Relaxed structures: LiInRh4O8

One point defect at a time was put into LiInRh4O8: O vacancy (next to 1 In and 3 Rh); H interstitial; F interstitial. The perfect cell has 28 atoms. Its lattice was held, and the atoms relaxed.

LiInRh4O8 (F-43m), relaxed in r2SCAN:
{"group": "F-43m", "cell": {"a": 8.648}, "sites": [["In", "4c", 0.25, 0.25, 0.25], ["Li", "4a", 0, 0, 0], ["O", "16e", 0.1115, 0.1115, 0.3885], ["O", "16e", 0.1385, 0.1385, 0.8615], ["Rh", "16e", 0.1272, 0.1272, 0.6272]]}

LiInRh4O8 (F-43m), relaxed in PBEsol:
{"group": "F-43m", "cell": {"a": 8.627}, "sites": [["In", "4c", 0.25, 0.25, 0.25], ["Li", "4a", 0, 0, 0], ["O", "16e", 0.11, 0.11, 0.39], ["O", "16e", 0.1392, 0.1392, 0.8608], ["Rh", "16e", 0.1272, 0.1272, 0.6272]]}

A neutral O vacancy (next to 1 In and 3 Rh) in LiInRh4O8 (F-43m), 28-atom cell, relaxed in r2SCAN:
27
Lattice="-4.3242 -4.3242 0 -4.3242 4.3242 0 0 0 -8.6484" pbc="T T T"
Li -4.259 4.259 -8.606
Rh -3.24 -1.084 -7.551
O -5.311 -1.002 -7.64
O -3.322 0.987 -7.64
O -3.135 -3.118 -7.47
O -1.206 -1.189 -7.47
Rh -5.428 1.104 -7.519
In -1.879 1.879 -6.237
O -3.16 -1.164 -5.52
O -5.601 1.276 -5.508
Rh -3.327 -3.229 -5.439
Rh -1.095 -0.997 -5.439
O -3.357 3.357 -5.319
Li -4.341 0.017 -4.335
O -3.392 -3.346 -3.397
O -0.978 -0.932 -3.397
Rh -1.111 1.111 -3.34
Rh -3.238 3.238 -3.251
O -5.535 -1.17 -3.14
O -3.154 1.21 -3.14
In -6.485 2.161 -2.162
O -1.204 1.204 -1.288
O -3.128 3.128 -1.221
Rh -5.431 -1.107 -1.097
Rh -3.218 1.106 -1.097
O -3.361 -0.963 -0.967
O -5.286 0.962 -0.935

A neutral O vacancy (next to 1 In and 3 Rh) in LiInRh4O8 (F-43m), 28-atom cell, relaxed in PBEsol:
27
Lattice="-4.3134 -4.3134 0 -4.3134 4.3134 0 0 0 -8.6269" pbc="T T T"
Li -4.244 4.244 -8.581
O -5.284 -0.987 -7.631
O -3.326 0.97 -7.631
Rh -3.231 -1.082 -7.53
Rh -5.413 1.099 -7.497
O -3.12 -3.104 -7.45
O -1.21 -1.194 -7.45
In -1.843 1.843 -6.202
O -3.149 -1.165 -5.508
O -5.596 1.283 -5.504
Rh -3.331 -3.223 -5.427
Rh -1.09 -0.983 -5.427
O -3.366 3.366 -5.294
Li -4.33 0.016 -4.328
O -3.401 -3.354 -3.41
O -0.96 -0.912 -3.41
Rh -1.109 1.109 -3.344
Rh -3.231 3.231 -3.246
O -5.527 -1.17 -3.123
O -3.144 1.213 -3.123
In -6.469 2.155 -2.154
O -1.21 1.21 -1.291
O -3.115 3.115 -1.226
Rh -5.417 -1.104 -1.093
Rh -3.209 1.103 -1.093
O -3.368 -0.946 -0.944
O -5.255 0.942 -0.913

A neutral H interstitial in LiInRh4O8 (F-43m), 28-atom cell, relaxed in r2SCAN:
29
Lattice="-4.3242 -4.3242 0 -4.3242 4.3242 0 0 0 -8.6484" pbc="T T T"
O -5.271 -0.97 -7.687
O -3.354 0.947 -7.687
Rh -5.413 1.089 -7.57
Rh -3.215 -1.109 -7.546
O -7.451 1.185 -7.459
O -5.51 3.126 -7.459
In -2.173 2.173 -6.5
O -3.142 -1.183 -5.495
O -5.542 1.218 -5.518
Rh -3.263 -3.223 -5.424
Rh -1.101 -1.061 -5.424
O -0.959 0.959 -5.295
O -3.371 3.371 -5.283
H -5.002 0.678 -4.932
Li -3.815 -0.509 -3.81
O -3.36 -3.361 -3.356
O -0.964 -0.965 -3.356
Rh -1.095 1.095 -3.218
Rh -3.22 3.22 -3.218
O -5.497 -1.191 -3.135
O -3.133 1.173 -3.135
In -6.435 2.111 -2.11
O -1.18 1.18 -1.2
O -3.117 3.117 -1.189
Rh -5.41 -1.123 -1.093
Rh -3.202 1.085 -1.093
O -3.344 -0.98 -0.956
O -5.252 0.928 -0.922
Li -4.316 4.316 -0.01

A neutral H interstitial in LiInRh4O8 (F-43m), 28-atom cell, relaxed in PBEsol:
29
Lattice="-4.3134 -4.3134 0 -4.3134 4.3134 0 0 0 -8.6269" pbc="T T T"
O -5.244 -0.956 -7.683
O -3.358 0.931 -7.683
Rh -5.4 1.087 -7.551
Rh -3.208 -1.106 -7.525
O -7.426 1.19 -7.433
O -5.503 3.113 -7.433
In -2.169 2.169 -6.484
O -3.129 -1.184 -5.488
O -5.538 1.225 -5.515
Rh -3.255 -3.214 -5.409
Rh -1.099 -1.058 -5.409
O -0.946 0.946 -5.266
O -3.376 3.376 -5.255
H -4.988 0.674 -4.925
Li -3.793 -0.521 -3.787
O -7.68 0.944 -3.36
O -5.257 3.367 -3.36
Rh -1.093 1.093 -3.212
Rh -3.212 3.212 -3.212
O -5.491 -1.194 -3.122
O -3.12 1.178 -3.122
In -6.419 2.106 -2.105
O -1.184 1.184 -1.204
O -3.102 3.102 -1.194
Rh -5.396 -1.119 -1.092
Rh -3.195 1.083 -1.092
O -3.349 -0.964 -0.936
O -5.226 0.912 -0.911
Li -4.306 4.306 -0.01

A neutral F interstitial in LiInRh4O8 (F-43m), 28-atom cell, relaxed in r2SCAN:
29
Lattice="-4.3242 -4.3242 0 -4.3242 4.3242 0 0 0 -8.6484" pbc="T T T"
O -5.302 -0.956 -7.681
O -3.381 0.965 -7.681
Rh -3.24 -1.097 -7.572
Rh -5.445 1.108 -7.578
O -3.149 -3.124 -7.477
O -1.213 -1.188 -7.477
In -2.187 2.174 -6.491
O -5.581 1.244 -5.643
O -3.147 -1.19 -5.55
Rh -3.251 -3.214 -5.44
Rh -1.123 -1.086 -5.44
O -0.997 0.984 -5.283
O -3.382 3.369 -5.289
Li -4.336 -0.001 -4.349
O -3.441 -3.339 -3.385
O -0.998 -0.897 -3.385
F -5.319 0.982 -3.353
Rh -1.095 1.083 -3.216
Rh -3.256 3.243 -3.218
O -5.577 -1.308 -3.093
O -3.029 1.24 -3.093
In -6.466 2.128 -2.187
O -1.195 1.183 -1.183
O -3.14 3.127 -1.179
Rh -5.436 -1.106 -1.103
Rh -3.231 1.099 -1.103
O -3.364 -0.973 -0.994
O -5.283 0.946 -0.909
Li -0.016 0.003 -0.006

A neutral F interstitial in LiInRh4O8 (F-43m), 28-atom cell, relaxed in PBEsol:
29
Lattice="-4.3134 -4.3134 0 -4.3134 4.3134 0 0 0 -8.6269" pbc="T T T"
O -5.276 -0.94 -7.673
O -3.386 0.949 -7.673
Rh -3.232 -1.094 -7.554
Rh -5.432 1.106 -7.56
O -3.138 -3.112 -7.453
O -1.215 -1.189 -7.453
In -2.183 2.17 -6.473
O -5.575 1.248 -5.633
O -3.133 -1.193 -5.544
Rh -3.244 -3.206 -5.426
Rh -1.121 -1.082 -5.426
O -0.983 0.971 -5.256
O -3.387 3.374 -5.26
Li -4.313 -0.013 -4.347
O -3.434 -3.34 -3.388
O -0.986 -0.892 -3.388
F -5.299 0.973 -3.354
Rh -1.094 1.081 -3.207
Rh -3.249 3.236 -3.207
O -5.572 -1.304 -3.079
O -3.022 1.246 -3.079
In -6.45 2.123 -2.182
O -1.199 1.186 -1.183
O -3.128 3.115 -1.178
Rh -5.423 -1.103 -1.098
Rh -3.224 1.097 -1.098
O -3.368 -0.958 -0.98
O -5.26 0.933 -0.904
Li -0.017 0.004 -0.005
